Relaxed structures from a DFT study of a Mo vacancy near the interface of h-BN on monolayer MoS2

They can include metastable forms and reference structures, such as a clean host or a free molecule. Learned potentials proposed many of the starting structures, and made any amorphous part.

A periodic cell (B126Mo25N126S52, charge +2), relaxed in r2SCAN+rVV10:
329
Lattice="11.4384 0 0 0 19.8119 0 0 0 16.3476" pbc="T T T"
S 1.615 0.615 1.512
S 9.962 1.369 1.512
S 6.875 2.143 1.523
S 3.811 2.918 1.515
S 0.72 3.647 1.51
S 9.035 4.363 1.507
S 5.988 5.19 1.518
S 2.9 5.986 1.536
S 11.213 6.625 1.511
S 8.198 7.488 1.48
S 5.165 8.26 1.529
S 7.329 10.562 1.487
S 4.259 11.314 1.53
S 9.545 12.858 1.508
S 6.483 13.599 1.53
S 3.383 14.365 1.522
S 0.31 15.123 1.534
S 8.67 15.894 1.519
S 5.587 16.645 1.52
S 2.501 17.4 1.52
S 10.859 18.159 1.518
S 7.776 18.924 1.52
S 4.695 19.683 1.519
S 2.12 9.012 1.572
S 1.196 12.066 1.551
S 10.668 9.58 2.032
Mo 9.527 6.151 3.005
Mo 11.293 0.118 3.075
Mo 8.207 0.881 3.079
Mo 5.123 1.645 3.079
Mo 2.056 2.389 3.066
Mo 10.395 3.138 3.07
Mo 7.297 3.917 3.086
Mo 4.234 4.701 3.079
Mo 1.133 5.409 3.097
Mo 6.465 6.96 3.072
Mo 3.402 7.786 3.062
Mo 8.513 9.256 3.063
Mo 5.592 10.055 3.08
Mo 2.557 10.805 3.148
Mo 10.867 11.713 3.096
Mo 7.814 12.304 3.079
Mo 4.713 13.106 3.076
Mo 1.637 13.851 3.096
Mo 9.979 14.629 3.088
Mo 6.916 15.385 3.078
Mo 3.828 16.136 3.079
Mo 0.742 16.901 3.082
Mo 9.102 17.662 3.08
Mo 6.019 18.419 3.079
Mo 2.938 19.172 3.076
S 10.637 9.536 4.12
S 1.616 0.622 4.632
S 9.966 1.377 4.638
S 6.877 2.142 4.641
S 3.801 2.917 4.633
S 0.724 3.62 4.627
S 9.085 4.426 4.623
S 5.989 5.2 4.642
S 2.909 5.993 4.623
S 11.31 6.652 4.585
S 8.23 7.474 4.611
S 5.156 8.257 4.631
S 6.484 13.601 4.625
S 3.398 14.37 4.644
S 0.306 15.136 4.643
S 8.663 15.9 4.645
S 5.587 16.646 4.637
S 2.504 17.404 4.637
S 10.86 18.166 4.64
S 7.775 18.925 4.639
S 4.693 19.682 4.637
S 2.16 9.1 4.656
S 7.342 10.55 4.657
S 4.32 11.353 4.654
S 1.181 12.089 4.68
S 9.532 12.862 4.671
N 4.668 5.31 7.948
B 7.393 6.252 7.946
B 4.94 6.724 7.931
N 6.303 7.196 7.913
B 0.04 7.667 7.947
N 3.851 7.668 7.93
N 1.4 8.14 7.947
B 9.025 8.138 7.92
B 6.574 8.611 7.92
N 10.388 8.611 7.895
B 4.124 9.083 7.935
N 7.937 9.084 7.91
B 1.673 9.554 7.931
N 5.486 9.556 7.932
N 3.035 10.028 7.941
B 10.661 10.027 7.903
N 0.584 10.499 7.91
B 8.208 10.5 7.931
N 9.57 10.971 7.903
B 0.858 11.915 7.942
B 9.842 12.388 7.943
N 11.206 12.857 7.934
B 10.661 16.632 7.942
N 0.585 17.102 7.931
N 9.571 17.575 7.943
B 0.857 18.519 7.939
N 2.219 18.99 7.948
B 9.844 18.99 7.947
N 11.206 19.462 7.943
B 4.941 0.121 7.959
N 8.755 0.122 7.955
B 2.49 0.593 7.965
N 6.303 0.593 7.951
B 0.04 1.065 7.983
N 3.852 1.065 7.956
N 1.401 1.538 7.99
B 9.027 1.537 7.981
B 6.576 2.007 7.958
N 10.389 2.009 8.006
B 4.124 2.48 7.967
N 7.938 2.48 7.976
B 1.673 2.952 8.014
N 5.486 2.951 7.951
N 3.034 3.424 7.994
B 10.662 3.423 8.028
N 0.584 3.896 8.038
B 8.21 3.894 7.989
B 5.758 4.366 7.954
N 9.572 4.367 8.018
B 3.306 4.838 7.985
N 7.121 4.838 7.961
B 0.856 5.309 8.019
N 2.217 5.782 7.998
B 9.843 5.78 7.995
N 11.205 6.254 7.998
N 8.754 6.724 7.953
B 2.489 7.196 7.961
B 5.758 10.972 7.981
B 3.308 11.444 7.984
N 7.12 11.443 7.975
N 4.67 11.914 8.018
N 2.219 12.386 7.98
B 7.391 12.859 8.014
N 8.754 13.33 7.989
B 2.492 13.802 8.005
B 0.04 14.275 7.954
N 3.853 14.272 8.048
N 1.402 14.744 7.972
B 9.026 14.746 7.991
B 6.575 15.217 8.05
N 10.388 15.216 7.953
B 4.125 15.688 8.037
N 7.936 15.688 8.017
B 1.675 16.16 7.967
N 5.486 16.159 8.048
N 3.036 16.63 7.994
B 8.209 17.103 7.984
B 5.758 17.574 8.006
B 3.308 18.046 7.974
N 7.12 18.046 7.983
N 4.669 18.517 7.978
B 7.393 19.461 7.962
B 4.942 13.33 8.051
N 6.303 13.801 8.059
N 0.057 1.034 11.249
B 3.87 1.034 11.25
B 1.419 1.506 11.249
N 9.044 1.506 11.25
N 6.593 1.978 11.249
B 10.406 1.978 11.249
N 4.142 2.45 11.248
B 7.955 2.449 11.248
N 1.691 2.921 11.248
B 5.504 2.921 11.249
B 3.053 3.393 11.248
N 10.678 3.393 11.248
B 0.602 3.864 11.247
N 8.227 3.865 11.247
N 5.776 4.337 11.249
B 9.589 4.336 11.249
N 3.325 4.809 11.249
B 7.138 4.808 11.248
N 0.874 5.28 11.247
B 4.687 5.28 11.249
B 2.236 5.751 11.249
B 11.224 6.223 11.25
N 4.959 0.091 11.251
B 8.772 0.091 11.251
N 2.508 0.563 11.25
B 6.321 0.563 11.251
N 9.862 5.752 11.251
N 7.41 6.224 11.25
N 4.96 6.695 11.251
B 8.772 6.695 11.251
N 2.509 7.167 11.252
B 6.321 7.166 11.251
N 0.057 7.639 11.252
B 3.87 7.639 11.253
B 1.419 8.11 11.254
N 9.045 8.111 11.252
N 6.594 8.582 11.254
B 10.407 8.582 11.254
N 4.142 9.054 11.255
B 7.955 9.054 11.254
N 1.691 9.526 11.258
B 5.504 9.526 11.255
B 3.053 9.997 11.258
N 10.679 9.997 11.258
B 0.602 10.469 11.259
N 8.228 10.469 11.257
N 5.777 10.941 11.257
B 9.589 10.941 11.258
N 3.325 11.412 11.258
B 7.138 11.413 11.258
N 0.874 11.884 11.261
B 4.687 11.885 11.258
B 2.236 12.356 11.259
N 9.861 12.356 11.259
N 7.41 12.827 11.259
B 11.223 12.828 11.26
N 4.959 13.299 11.259
B 8.772 13.3 11.259
N 2.508 13.771 11.259
B 6.321 13.771 11.259
N 0.057 14.242 11.259
B 3.87 14.243 11.259
B 1.419 14.715 11.259
N 9.044 14.714 11.26
N 6.593 15.186 11.258
B 10.406 15.187 11.259
N 4.142 15.658 11.257
B 7.955 15.658 11.258
N 1.691 16.129 11.257
B 5.504 16.13 11.257
B 3.053 16.602 11.256
N 10.678 16.601 11.257
B 0.602 17.073 11.255
N 8.227 17.073 11.256
N 5.776 17.545 11.255
B 9.589 17.545 11.255
N 3.325 18.016 11.254
B 7.138 18.017 11.255
N 0.874 18.488 11.253
B 4.687 18.488 11.253
B 2.236 18.96 11.252
N 9.861 18.96 11.253
N 7.41 19.432 11.252
B 11.223 19.431 11.252
B 4.934 0.119 14.543
N 8.747 0.12 14.548
B 2.483 0.592 14.535
B 0.032 1.064 14.517
N 3.844 1.064 14.544
N 1.394 1.536 14.508
B 9.02 1.535 14.517
B 6.569 2.006 14.54
N 10.382 2.008 14.491
B 4.116 2.478 14.531
N 7.931 2.479 14.519
B 1.666 2.95 14.482
N 5.479 2.95 14.546
N 3.027 3.422 14.503
B 10.654 3.422 14.464
N 0.576 3.894 14.454
B 8.203 3.892 14.505
B 5.751 4.364 14.544
N 9.564 4.365 14.473
B 3.299 4.836 14.515
N 7.113 4.836 14.536
B 0.85 5.308 14.477
N 2.21 5.78 14.505
B 9.836 5.779 14.496
B 7.385 6.25 14.549
N 11.198 6.252 14.497
N 8.747 6.723 14.537
B 2.482 7.194 14.547
B 5.75 10.97 14.533
B 3.3 11.441 14.541
N 7.112 11.442 14.533
N 4.662 11.913 14.506
N 2.211 12.384 14.55
B 7.384 12.858 14.503
B 4.934 13.329 14.469
N 8.746 13.328 14.537
B 2.484 13.8 14.518
N 6.296 13.799 14.458
N 3.845 14.27 14.47
N 1.395 14.742 14.549
B 9.018 14.745 14.531
B 6.567 15.215 14.466
B 4.117 15.686 14.477
N 7.929 15.686 14.5
B 1.667 16.158 14.546
N 5.478 16.157 14.466
N 3.028 16.628 14.517
B 8.201 17.102 14.528
B 5.751 17.573 14.503
B 3.3 18.044 14.532
N 7.112 18.044 14.525
N 4.662 18.516 14.527
B 7.385 19.46 14.542
N 6.296 0.591 14.55
N 4.661 5.308 14.552
B 4.933 6.722 14.571
N 6.296 7.194 14.585
B 0.033 7.666 14.556
N 3.844 7.667 14.577
N 1.393 8.138 14.566
B 9.018 8.137 14.577
B 6.567 8.61 14.581
N 10.381 8.61 14.608
B 4.116 9.082 14.576
N 7.93 9.082 14.591
B 1.666 9.553 14.588
N 5.479 9.555 14.576
N 3.028 10.026 14.576
B 10.653 10.026 14.611
N 0.577 10.497 14.614
B 8.201 10.498 14.576
N 9.563 10.97 14.612
B 0.85 11.914 14.586
B 9.835 12.386 14.579
N 11.198 12.856 14.592
B 0.032 14.273 14.569
N 10.38 15.215 14.568
B 10.653 16.631 14.572
N 0.577 17.101 14.579
N 9.563 17.573 14.568
B 0.849 18.517 14.566
N 2.211 18.988 14.555
B 9.836 18.989 14.559
N 11.198 19.461 14.561

A periodic cell (B126Mo25N126S52, charge +3, net moment 1 μB), relaxed in r2SCAN+rVV10:
329
Lattice="11.4384 0 0 0 19.8119 0 0 0 16.3476" pbc="T T T"
S 4.769 0.305 1.521
S 1.692 1.06 1.521
S 10.043 1.818 1.518
S 6.961 2.588 1.521
S 3.892 3.356 1.519
S 0.804 4.091 1.519
S 9.157 4.853 1.519
S 6.082 5.638 1.519
S 2.993 6.414 1.527
S 8.31 7.925 1.528
S 5.227 8.684 1.519
S 7.398 10.987 1.519
S 4.337 11.74 1.522
S 1.236 12.476 1.531
S 9.591 13.277 1.52
S 6.522 14.034 1.521
S 3.439 14.787 1.522
S 0.37 15.545 1.52
S 8.728 16.316 1.521
S 5.646 17.074 1.522
S 2.569 17.83 1.521
S 10.929 18.59 1.521
S 7.845 19.356 1.521
S 11.363 7.143 1.559
S 2.132 9.447 1.564
S 10.477 10.217 1.564
Mo 11.368 0.556 3.079
Mo 8.285 1.32 3.079
Mo 5.205 2.084 3.079
Mo 2.138 2.838 3.079
Mo 10.482 3.592 3.079
Mo 7.393 4.366 3.079
Mo 4.32 5.139 3.079
Mo 1.225 5.864 3.078
Mo 9.617 6.616 3.079
Mo 6.54 7.409 3.08
Mo 3.47 8.201 3.079
Mo 8.719 9.732 3.08
Mo 5.647 10.462 3.081
Mo 2.594 11.216 3.082
Mo 10.887 11.997 3.082
Mo 7.837 12.762 3.08
Mo 4.763 13.524 3.08
Mo 1.681 14.266 3.08
Mo 10.049 15.049 3.08
Mo 6.968 15.806 3.079
Mo 3.886 16.562 3.079
Mo 0.81 17.321 3.079
Mo 9.168 18.089 3.079
Mo 6.088 18.85 3.079
Mo 3.01 19.607 3.079
S 4.769 0.305 4.636
S 1.692 1.061 4.637
S 10.043 1.818 4.639
S 6.961 2.587 4.637
S 3.891 3.356 4.639
S 0.804 4.091 4.638
S 9.158 4.853 4.638
S 6.082 5.637 4.64
S 2.992 6.415 4.631
S 11.364 7.15 4.592
S 8.31 7.925 4.632
S 5.226 8.684 4.642
S 2.134 9.449 4.599
S 10.475 10.222 4.603
S 7.398 10.987 4.642
S 4.338 11.742 4.64
S 1.237 12.478 4.632
S 9.59 13.279 4.64
S 6.522 14.035 4.639
S 3.439 14.788 4.638
S 0.37 15.546 4.639
S 8.728 16.316 4.637
S 5.646 17.074 4.636
S 2.569 17.83 4.637
S 10.929 18.59 4.636
S 7.846 19.356 4.637
B 5.751 4.203 7.938
N 7.114 4.675 7.934
N 4.661 5.147 7.928
B 7.385 6.09 7.933
N 11.198 6.09 7.944
B 4.934 6.562 7.931
N 8.747 6.563 7.934
B 2.483 7.034 7.938
N 6.296 7.035 7.93
B 0.032 7.507 7.928
N 3.845 7.507 7.934
N 1.394 7.978 7.925
B 9.02 7.978 7.94
N 10.381 8.45 7.924
B 1.666 9.393 7.932
B 10.654 9.865 7.928
N 0.577 10.337 7.926
N 9.563 10.809 7.944
B 0.85 11.752 7.941
N 11.198 12.695 7.931
B 0.033 14.111 7.932
N 1.395 14.582 7.936
N 10.381 15.054 7.93
B 1.667 15.998 7.944
B 10.654 16.47 7.941
N 0.578 16.942 7.941
B 2.483 0.431 8.011
N 6.297 0.431 7.959
B 0.033 0.903 8.046
N 3.844 0.903 7.986
N 1.394 1.375 8.049
B 9.021 1.374 8.017
B 6.569 1.845 7.966
B 4.117 2.317 7.98
N 7.931 2.317 7.988
B 1.666 2.788 8.034
N 5.479 2.789 7.951
N 3.027 3.261 7.997
B 10.654 3.26 8.034
N 0.576 3.732 8.032
B 8.203 3.731 7.976
N 9.565 4.203 7.995
B 3.3 4.675 7.963
B 0.849 5.146 7.981
N 2.21 5.619 7.957
B 9.836 5.617 7.959
B 6.569 8.45 7.966
B 4.119 8.921 7.963
N 7.93 8.922 7.962
N 5.48 9.394 7.993
N 3.029 9.865 7.953
B 8.201 10.337 7.983
B 5.752 10.809 8.03
B 3.301 11.281 7.991
N 7.113 11.28 8.03
N 4.662 11.752 8.038
N 2.212 12.223 7.969
B 9.836 12.226 7.954
B 7.385 12.696 8.027
B 4.935 13.167 8.039
N 8.746 13.167 7.985
B 2.484 13.639 7.974
N 6.296 13.638 8.043
N 3.846 14.109 8.008
B 9.019 14.583 7.966
B 6.568 15.054 8.007
B 4.118 15.525 7.986
N 7.929 15.525 7.977
N 5.479 15.996 7.987
N 3.029 16.469 7.956
B 8.203 16.941 7.963
B 5.751 17.412 7.964
N 9.565 17.413 7.956
B 3.3 17.885 7.965
N 7.113 17.884 7.958
B 0.85 18.357 7.982
N 4.662 18.356 7.957
N 2.211 18.829 7.986
B 9.838 18.828 7.99
B 7.386 19.299 7.969
N 11.199 19.3 8.015
B 4.934 19.771 7.964
N 8.748 19.771 7.996
N 10.382 1.846 8.053
N 4.911 0.018 11.253
B 8.723 0.018 11.252
N 2.46 0.489 11.253
B 6.272 0.489 11.253
N 0.009 0.961 11.252
B 3.821 0.961 11.253
B 1.37 1.433 11.253
N 8.995 1.433 11.253
N 6.545 1.905 11.253
B 10.357 1.905 11.253
N 4.094 2.376 11.253
B 7.906 2.376 11.253
N 1.643 2.848 11.253
B 5.455 2.848 11.253
B 3.004 3.32 11.253
N 10.63 3.32 11.253
B 0.553 3.791 11.253
N 8.178 3.791 11.253
N 5.728 4.263 11.253
B 9.54 4.263 11.253
N 3.277 4.735 11.253
B 7.089 4.735 11.253
N 0.826 5.207 11.253
B 4.638 5.207 11.253
B 2.187 5.678 11.253
N 9.813 5.678 11.254
B 11.175 6.15 11.254
N 7.362 6.15 11.253
N 4.911 6.622 11.254
B 8.724 6.621 11.254
N 2.46 7.094 11.254
B 6.273 7.093 11.254
N 0.009 7.565 11.254
B 3.821 7.565 11.254
B 1.37 8.037 11.254
N 8.996 8.037 11.254
N 6.545 8.508 11.254
B 10.358 8.508 11.254
N 4.094 8.98 11.254
B 7.907 8.98 11.254
N 1.643 9.452 11.254
B 5.456 9.452 11.254
B 3.005 9.924 11.254
N 10.63 9.924 11.254
B 0.553 10.395 11.254
N 8.18 10.395 11.255
N 5.728 10.867 11.254
B 9.541 10.867 11.254
N 3.277 11.339 11.254
B 7.09 11.339 11.254
N 0.826 11.811 11.254
B 4.639 11.811 11.254
B 2.188 12.283 11.254
N 9.813 12.282 11.254
N 7.362 12.754 11.254
B 11.175 12.754 11.254
N 4.911 13.226 11.254
B 8.724 13.226 11.254
N 2.46 13.697 11.254
B 6.273 13.698 11.254
N 0.009 14.169 11.254
B 3.822 14.17 11.254
B 1.371 14.641 11.254
N 8.996 14.641 11.254
N 6.545 15.113 11.253
B 10.358 15.113 11.253
N 4.094 15.584 11.253
B 7.907 15.585 11.253
N 1.643 16.056 11.253
B 5.456 16.056 11.253
B 3.005 16.528 11.253
N 10.63 16.528 11.253
B 0.553 17 11.253
N 8.179 17 11.253
N 5.728 17.471 11.253
B 9.541 17.472 11.253
N 3.277 17.943 11.253
B 7.089 17.943 11.253
N 0.826 18.414 11.252
B 4.638 18.415 11.253
B 2.188 18.886 11.253
N 9.813 18.886 11.252
N 7.362 19.358 11.253
B 11.175 19.358 11.252
B 2.478 0.43 14.495
N 6.292 0.43 14.545
B 0.028 0.901 14.459
N 3.84 0.902 14.52
N 1.389 1.374 14.456
B 9.016 1.372 14.488
B 6.564 1.844 14.539
N 10.377 1.845 14.452
B 4.112 2.316 14.526
N 7.926 2.316 14.517
B 1.661 2.787 14.472
N 3.022 3.26 14.509
B 10.649 3.258 14.471
N 0.572 3.731 14.475
B 8.198 3.73 14.53
N 9.56 4.202 14.511
B 3.295 4.673 14.543
B 0.845 5.144 14.526
B 9.831 5.616 14.547
B 6.563 8.449 14.541
B 4.114 8.92 14.545
N 7.925 8.921 14.546
N 5.475 9.393 14.515
B 8.196 10.336 14.526
B 5.746 10.808 14.479
B 3.296 11.28 14.517
N 7.108 11.279 14.479
N 4.657 11.75 14.47
N 2.207 12.222 14.54
B 7.38 12.695 14.482
B 4.93 13.166 14.47
N 8.741 13.166 14.523
B 2.479 13.638 14.534
N 6.291 13.637 14.465
N 3.841 14.108 14.5
B 9.014 14.582 14.541
B 6.563 15.053 14.501
B 4.113 15.524 14.521
N 7.924 15.524 14.53
N 5.474 15.995 14.52
B 8.198 16.94 14.543
B 5.747 17.411 14.541
N 9.56 17.412 14.55
B 3.296 17.884 14.541
N 7.109 17.883 14.548
B 0.845 18.356 14.523
N 4.657 18.355 14.549
N 2.206 18.828 14.519
B 9.833 18.827 14.514
B 7.382 19.298 14.536
N 11.194 19.299 14.49
B 4.929 19.77 14.541
N 8.743 19.77 14.508
N 5.474 2.788 14.555
B 5.746 4.202 14.569
N 7.109 4.674 14.572
N 4.656 5.146 14.579
N 2.205 5.618 14.55
B 7.38 6.089 14.573
N 11.193 6.089 14.563
B 4.929 6.561 14.576
N 8.742 6.561 14.573
B 2.478 7.033 14.569
N 6.291 7.034 14.577
B 0.027 7.506 14.579
N 3.84 7.505 14.574
N 1.389 7.977 14.583
B 9.015 7.977 14.568
N 10.376 8.449 14.584
B 1.661 9.392 14.576
N 3.024 9.864 14.556
B 10.649 9.864 14.58
N 0.572 10.336 14.582
N 9.558 10.808 14.565
B 0.845 11.751 14.567
B 9.831 12.224 14.555
N 11.193 12.694 14.578
B 0.028 14.11 14.576
N 1.39 14.581 14.572
N 10.376 15.053 14.578
B 1.662 15.997 14.563
N 3.024 16.468 14.55
B 10.649 16.469 14.565
N 0.573 16.941 14.565

A periodic cell (B126Mo25N126S52, charge +2, net moment 2 μB), relaxed in r2SCAN+rVV10:
329
Lattice="11.4384 0 0 0 19.8119 0 0 0 16.3476" pbc="T T T"
S 4.711 0.295 1.521
S 1.634 1.05 1.521
S 9.986 1.808 1.519
S 6.905 2.578 1.521
S 3.835 3.347 1.52
S 0.748 4.081 1.521
S 9.102 4.845 1.522
S 6.028 5.629 1.519
S 2.937 6.405 1.528
S 8.26 7.917 1.531
S 5.175 8.674 1.518
S 10.406 10.221 1.547
S 7.34 10.979 1.52
S 4.28 11.731 1.521
S 1.178 12.462 1.529
S 9.532 13.27 1.521
S 6.462 14.026 1.519
S 3.379 14.776 1.52
S 0.312 15.534 1.519
S 8.668 16.307 1.52
S 5.586 17.064 1.521
S 2.51 17.819 1.52
S 10.871 18.579 1.521
S 7.787 19.346 1.521
S 11.31 7.133 1.558
S 2.092 9.437 1.55
Mo 11.31 0.545 3.079
Mo 8.227 1.31 3.079
Mo 5.148 2.075 3.079
Mo 2.081 2.827 3.079
Mo 10.426 3.581 3.08
Mo 7.338 4.356 3.08
Mo 4.266 5.13 3.079
Mo 1.168 5.856 3.08
Mo 9.568 6.609 3.081
Mo 6.489 7.4 3.08
Mo 3.415 8.193 3.078
Mo 8.668 9.727 3.081
Mo 5.591 10.454 3.079
Mo 2.534 11.199 3.078
Mo 10.826 11.981 3.079
Mo 7.777 12.756 3.079
Mo 4.705 13.515 3.079
Mo 1.622 14.253 3.078
Mo 9.99 15.041 3.079
Mo 6.908 15.797 3.079
Mo 3.826 16.551 3.078
Mo 0.752 17.309 3.078
Mo 9.109 18.079 3.078
Mo 6.029 18.84 3.079
Mo 2.952 19.596 3.079
S 4.71 0.295 4.636
S 1.634 1.05 4.637
S 9.986 1.807 4.639
S 6.905 2.577 4.637
S 3.835 3.347 4.639
S 0.748 4.081 4.638
S 9.102 4.844 4.639
S 6.028 5.629 4.64
S 2.938 6.406 4.631
S 11.31 7.131 4.604
S 8.259 7.917 4.631
S 5.173 8.674 4.64
S 2.086 9.436 4.602
S 10.403 10.224 4.617
S 7.338 10.98 4.64
S 4.279 11.732 4.636
S 1.178 12.462 4.627
S 9.532 13.271 4.637
S 6.462 14.027 4.638
S 3.379 14.776 4.637
S 0.312 15.534 4.638
S 8.668 16.307 4.637
S 5.586 17.064 4.636
S 2.51 17.819 4.636
S 10.871 18.579 4.636
S 7.787 19.346 4.636
B 5.768 4.228 7.938
N 7.131 4.7 7.929
N 4.678 5.172 7.93
B 7.403 6.115 7.93
N 11.215 6.115 7.948
B 4.952 6.587 7.93
N 8.765 6.587 7.932
B 2.5 7.059 7.941
N 6.314 7.06 7.924
B 0.05 7.532 7.932
N 3.862 7.531 7.931
N 1.411 8.003 7.927
B 9.037 8.003 7.94
N 10.398 8.475 7.927
B 1.683 9.418 7.931
N 3.046 9.89 7.947
B 10.672 9.889 7.932
N 0.594 10.362 7.926
B 0.867 11.777 7.94
N 11.215 12.72 7.932
B 0.05 14.137 7.932
N 1.412 14.607 7.929
N 10.398 15.079 7.93
B 1.684 16.023 7.937
N 3.046 16.494 7.948
B 10.671 16.495 7.937
N 0.595 16.967 7.931
N 9.582 17.438 7.948
B 2.5 0.456 8.008
N 6.314 0.456 7.953
B 0.05 0.928 8.039
N 3.862 0.928 7.985
N 1.411 1.4 8.046
B 9.038 1.399 8.007
B 6.586 1.87 7.961
N 10.399 1.871 8.043
B 4.134 2.342 7.983
N 7.949 2.342 7.978
B 1.683 2.813 8.038
N 5.496 2.814 7.951
N 3.044 3.286 8.004
B 10.671 3.284 8.031
N 0.594 3.757 8.034
B 8.22 3.756 7.97
N 9.582 4.228 7.991
B 3.317 4.699 7.971
B 0.867 5.17 7.987
N 2.227 5.644 7.964
B 9.853 5.642 7.959
B 6.586 8.475 7.962
B 4.136 8.946 7.957
N 7.947 8.947 7.96
N 5.497 9.419 7.985
B 8.218 10.362 7.985
B 5.769 10.834 8.025
N 9.581 10.834 7.95
B 3.319 11.306 7.984
N 7.13 11.305 8.03
N 4.68 11.776 8.03
N 2.229 12.248 7.961
B 9.853 12.251 7.961
B 7.402 12.721 8.031
B 4.952 13.192 8.035
N 8.763 13.192 7.992
B 2.502 13.664 7.968
N 6.313 13.663 8.044
N 3.863 14.134 8.001
B 9.036 14.608 7.972
B 6.585 15.079 8.009
B 4.135 15.55 7.982
N 7.947 15.55 7.98
N 5.496 16.021 7.986
B 8.22 16.966 7.961
B 5.769 17.437 7.963
B 3.318 17.91 7.96
N 7.131 17.909 7.953
B 0.867 18.382 7.973
N 4.679 18.381 7.953
N 2.229 18.854 7.978
B 9.855 18.853 7.98
B 7.404 19.324 7.962
N 11.217 19.325 8.002
B 4.952 19.796 7.962
N 8.766 19.796 7.983
N 2.488 0.46 11.252
B 6.301 0.46 11.252
N 0.037 0.932 11.252
B 3.85 0.931 11.253
B 1.399 1.403 11.253
N 9.024 1.403 11.252
N 6.573 1.875 11.253
B 10.386 1.875 11.252
N 4.122 2.347 11.254
B 7.935 2.346 11.253
N 1.671 2.819 11.254
B 5.484 2.818 11.254
B 3.033 3.29 11.254
N 10.659 3.29 11.254
B 0.582 3.762 11.254
N 8.207 3.762 11.254
N 5.756 4.234 11.254
B 9.569 4.233 11.254
N 3.305 4.706 11.255
B 7.118 4.705 11.254
N 0.854 5.178 11.254
B 4.667 5.177 11.254
B 2.216 5.649 11.254
N 9.842 5.649 11.255
N 7.391 6.121 11.255
B 11.203 6.12 11.254
N 4.939 6.592 11.254
B 8.752 6.592 11.255
N 2.488 7.064 11.254
B 6.301 7.064 11.254
N 0.037 7.536 11.254
B 3.85 7.536 11.254
B 1.399 8.008 11.254
N 9.025 8.007 11.254
N 6.574 8.479 11.254
B 10.387 8.479 11.254
N 4.122 8.951 11.253
B 7.935 8.951 11.254
N 1.671 9.423 11.255
B 5.484 9.423 11.253
B 3.033 9.895 11.253
N 10.659 9.894 11.253
B 0.582 10.366 11.253
N 8.208 10.366 11.255
N 5.756 10.838 11.253
B 9.569 10.838 11.253
N 3.305 11.309 11.252
B 7.118 11.31 11.254
N 0.854 11.781 11.252
B 4.667 11.781 11.252
B 2.216 12.253 11.252
N 9.842 12.253 11.252
N 7.391 12.725 11.253
B 11.203 12.725 11.252
N 4.939 13.196 11.252
B 8.752 13.197 11.252
N 2.488 13.668 11.252
B 6.301 13.668 11.252
N 0.037 14.14 11.252
B 3.85 14.14 11.252
B 1.399 14.612 11.251
N 9.025 14.611 11.252
N 6.573 15.083 11.252
B 10.386 15.083 11.252
N 4.122 15.555 11.252
B 7.935 15.555 11.252
N 1.671 16.026 11.251
B 5.484 16.027 11.252
B 3.033 16.498 11.251
N 10.659 16.498 11.251
B 0.582 16.97 11.251
N 8.207 16.97 11.252
N 5.756 17.442 11.252
B 9.569 17.442 11.251
N 3.305 17.913 11.251
B 7.118 17.913 11.252
N 0.854 18.385 11.251
B 4.667 18.385 11.252
B 2.216 18.857 11.252
N 9.841 18.857 11.251
N 7.39 19.328 11.252
B 11.203 19.328 11.251
N 4.939 19.8 11.252
B 8.752 19.8 11.252
B 2.483 0.445 14.496
B 0.033 0.916 14.464
N 3.845 0.917 14.521
N 1.394 1.389 14.459
B 9.021 1.387 14.497
B 6.569 1.859 14.544
N 10.382 1.86 14.461
B 4.117 2.331 14.524
N 7.931 2.331 14.526
B 1.666 2.802 14.47
N 3.027 3.275 14.506
B 10.654 3.273 14.475
N 0.577 3.746 14.474
B 8.203 3.744 14.536
N 9.565 4.217 14.516
B 3.3 4.688 14.539
B 0.849 5.159 14.523
N 2.21 5.633 14.546
B 9.836 5.631 14.549
B 6.568 8.464 14.544
B 4.119 8.935 14.549
N 7.93 8.936 14.546
N 5.479 9.408 14.52
B 8.201 10.351 14.521
B 5.751 10.823 14.481
B 3.301 11.295 14.52
N 7.113 11.294 14.477
N 4.662 11.765 14.475
N 2.212 12.237 14.543
B 9.836 12.24 14.546
B 7.385 12.71 14.476
B 4.935 13.181 14.47
N 8.746 13.181 14.515
B 2.484 13.653 14.536
N 6.296 13.652 14.462
N 3.846 14.123 14.503
B 9.018 14.597 14.534
B 6.568 15.068 14.497
B 4.118 15.539 14.522
N 7.929 15.539 14.525
N 5.479 16.01 14.519
B 8.203 16.955 14.543
B 5.752 17.426 14.542
B 3.3 17.899 14.543
B 0.85 18.371 14.529
N 2.211 18.843 14.524
B 9.838 18.842 14.522
B 7.387 19.313 14.542
N 11.199 19.314 14.499
B 4.934 19.785 14.543
N 8.749 19.785 14.519
N 6.297 0.445 14.552
N 5.479 2.803 14.557
B 5.751 4.217 14.57
N 7.114 4.689 14.578
N 4.661 5.161 14.579
B 7.385 6.104 14.578
N 11.198 6.104 14.562
B 4.934 6.576 14.578
N 8.747 6.576 14.577
B 2.482 7.048 14.567
N 6.296 7.049 14.583
B 0.032 7.521 14.577
N 3.845 7.52 14.576
N 1.394 7.992 14.581
B 9.02 7.992 14.567
N 10.381 8.464 14.581
B 1.665 9.407 14.575
N 3.029 9.879 14.559
B 10.654 9.878 14.574
N 0.577 10.35 14.58
N 9.563 10.823 14.556
B 0.849 11.766 14.565
N 11.198 12.709 14.573
B 0.032 14.125 14.573
N 1.395 14.595 14.575
N 10.38 15.068 14.575
B 1.667 16.012 14.566
N 3.029 16.483 14.555
B 10.654 16.484 14.567
N 0.578 16.956 14.571
N 9.565 17.427 14.555
N 7.114 17.898 14.551
N 4.662 18.37 14.552
